Relaxed surfaces of Mg2Cd2TeSe3 (C2)

Miller indices refer to the conventional cell with roughly a = 13.8 Å, b = 6.2 Å, c = 6.2 Å, beta = 116.6°. A slab's termination, or an adsorbate's site, needn't be the most stable one. Unless it was free, the lattice is the bulk crystal's, which may come from another functional.

A (11-1) slab (6 Cd, 6 Mg, 9 Se and 3 Te atoms), relaxed in r2SCAN with the first 8 atoms held:
24
Lattice="7.5268 0 0 -2.5137 7.1142 0 0 0 25.4009" pbc="T T F"
Cd 3.151 1.693 11.542
Se 5.657 2.645 11.585
Se 0.589 6.132 11.67
Mg -1.831 5.224 11.753
Cd 6.813 1.669 13.796
Mg 1.877 5.425 13.797
Se 4.352 6.123 13.753
Te 1.907 2.652 13.859
Se 0.722 6.169 7.12
Se 5.695 2.489 7.228
Cd -1.505 5.001 7.687
Mg 3.451 1.484 7.772
Mg -0.654 1.871 9.403
Se 1.83 2.585 9.387
Cd 1.743 5.264 9.376
Te 4.373 6.222 9.539
Se 0.604 6.215 15.891
Se 5.582 2.605 15.984
Cd 5.584 5.313 16.014
Mg 3.177 1.669 16.182
Mg -0.302 1.594 17.61
Cd 2.161 4.979 17.592
Se 1.932 2.5 18.242
Te 4.503 6.125 18.473

A (101) slab (10 Cd, 10 Mg, 15 Se and 5 Te atoms), relaxed in r2SCAN:
40
Lattice="6.1552 0 0 0 17.3708 0 0 0 23.3469" pbc="T T F"
Te 1.558 15.198 6.975
Se 1.436 6.44 7.238
Se 1.484 10.834 7.159
Se 1.458 2.289 7.264
Mg 0.39 8.654 7.71
Cd 0.25 0.082 7.84
Cd 0.168 12.969 7.79
Mg 0.203 4.365 7.878
Mg 2.972 2.19 9.309
Cd 2.814 10.933 9.435
Mg 2.931 15.207 9.413
Se 4.343 0.002 9.459
Se 4.422 4.315 9.507
Cd 2.769 6.429 9.507
Te 4.482 8.668 9.496
Se 4.413 13.086 9.567
Se 1.372 15.155 11.526
Mg 6.047 13.021 11.57
Cd 5.901 17.302 11.618
Te 1.458 2.171 11.673
Cd 5.901 4.412 11.729
Se 1.308 10.857 11.673
Se 1.372 6.558 11.821
Mg 6.047 8.693 11.777
Se 4.422 0.028 13.839
Se 4.413 8.627 13.78
Cd 2.769 15.285 13.84
Se 4.343 4.341 13.888
Mg 2.931 6.507 13.934
Cd 2.814 10.78 13.912
Te 4.482 13.046 13.851
Mg 2.972 2.152 14.038
Cd 0.25 4.261 15.507
Mg 0.203 17.348 15.469
Cd 0.168 8.745 15.556
Mg 0.39 13.06 15.637
Se 1.458 2.054 16.083
Se 1.436 15.274 16.109
Se 1.484 10.88 16.188
Te 1.558 6.515 16.372

A (11-1) slab (6 Cd, 6 Mg, 9 Se and 3 Te atoms), relaxed in r2SCAN with the first 8 atoms held:
24
Lattice="7.5268 0 0 -2.5137 7.1142 0 0 0 25.4346" pbc="T T F"
Se 1.835 2.571 11.542
Mg -0.64 1.873 11.586
Cd 1.782 5.231 11.585
Te 4.403 6.215 11.648
Cd 3.151 1.693 13.682
Se 5.657 2.645 13.726
Se 0.589 6.132 13.811
Mg -1.831 5.224 13.893
Te 2.014 2.559 7.009
Se 4.374 6.102 7.058
Cd -0.365 1.447 7.789
Mg 2.169 5.166 7.769
Cd 5.595 5.28 9.231
Mg 3.12 1.722 9.42
Se 0.579 6.23 9.419
Se 5.564 2.61 9.512
Se 4.359 6.131 15.911
Cd 6.762 1.689 15.994
Te 1.871 2.666 15.984
Mg 1.871 5.437 15.973
Cd -1.51 5.007 17.617
Mg 3.514 1.455 17.779
Se 0.761 6.114 18.175
Se 5.722 2.521 18.282

A (210) slab (10 Cd, 10 Mg, 15 Se and 5 Te atoms), relaxed in r2SCAN with the first 8 atoms held:
40
Lattice="6.1528 0 0 0.0451 17.406 0 0 0 23.2749" pbc="T T F"
Cd 1.633 1.16 11.541
Se 3.121 3.366 11.564
Se 3.073 7.666 11.615
Mg 1.507 9.724 11.615
Cd 1.556 14.267 11.595
Se 3.215 16.37 11.615
Mg 1.682 5.491 11.733
Te 3.144 11.962 11.671
Te 3.306 16.319 7.014
Se 3.241 7.787 7.086
Se 3.146 11.971 7.148
Se 3.291 3.282 7.193
Cd 2.159 5.534 7.725
Cd 1.906 1.178 7.775
Mg 1.982 9.842 7.766
Mg 1.959 14.083 7.769
Cd 4.685 12.02 9.286
Mg 4.575 3.203 9.395
Cd 4.576 7.764 9.351
Se 0.037 14.238 9.407
Mg 4.689 16.347 9.431
Se 6.082 1.101 9.488
Te 0.03 5.463 9.498
Se 0.099 9.851 9.458
Se 0.025 9.868 13.723
Cd 4.588 3.418 13.829
Se 0.09 5.531 13.765
Se 6.136 14.187 13.762
Mg 4.603 16.258 13.827
Te 0.034 1.101 13.858
Cd 4.612 7.685 13.852
Mg 4.759 12.014 13.973
Cd 2.009 9.913 15.425
Cd 2.027 14.22 15.387
Mg 1.882 5.406 15.539
Mg 2.169 1.138 15.557
Se 3.324 16.355 16.023
Se 3.198 3.354 16.076
Se 3.286 12.068 16.062
Te 3.262 7.631 16.318

A (30-1) slab (10 Cd, 10 Mg, 15 Se and 5 Te atoms), relaxed in r2SCAN:
40
Lattice="6.1552 0 0 0 17.4345 0 0 0 23.1972" pbc="T T F"
Te 1.492 6.532 6.889
Se 1.492 2.164 7.085
Se 1.408 10.8 7.23
Se 1.336 15.327 7.19
Mg 2.73 4.251 7.714
Mg 2.802 8.78 7.71
Cd 2.48 13.087 7.741
Cd 2.688 17.428 7.825
Cd 0.012 2.196 9.271
Cd 0.065 6.518 9.297
Se 4.606 4.368 9.406
Se 4.647 8.704 9.429
Mg 0.072 10.748 9.399
Te 4.712 13.08 9.392
Mg 0.109 15.387 9.426
Se 4.674 17.414 9.518
Te 1.63 2.179 11.599
Mg 3.21 4.483 11.562
Se 1.544 6.48 11.578
Cd 3.028 8.722 11.569
Se 1.457 10.897 11.599
Cd 3.028 13.071 11.629
Se 1.544 15.313 11.619
Mg 3.21 17.31 11.636
Se 4.674 4.379 13.679
Mg 0.109 6.406 13.771
Te 4.712 8.713 13.806
Mg 0.072 11.045 13.798
Se 4.647 13.089 13.768
Se 4.606 17.425 13.791
Cd 0.012 2.163 13.926
Cd 0.065 15.275 13.9
Cd 2.688 4.365 15.373
Mg 2.73 0.108 15.483
Cd 2.48 8.706 15.456
Mg 2.802 13.013 15.488
Se 1.336 6.466 16.008
Se 1.408 10.993 15.967
Se 1.492 2.195 16.112
Te 1.492 15.261 16.309
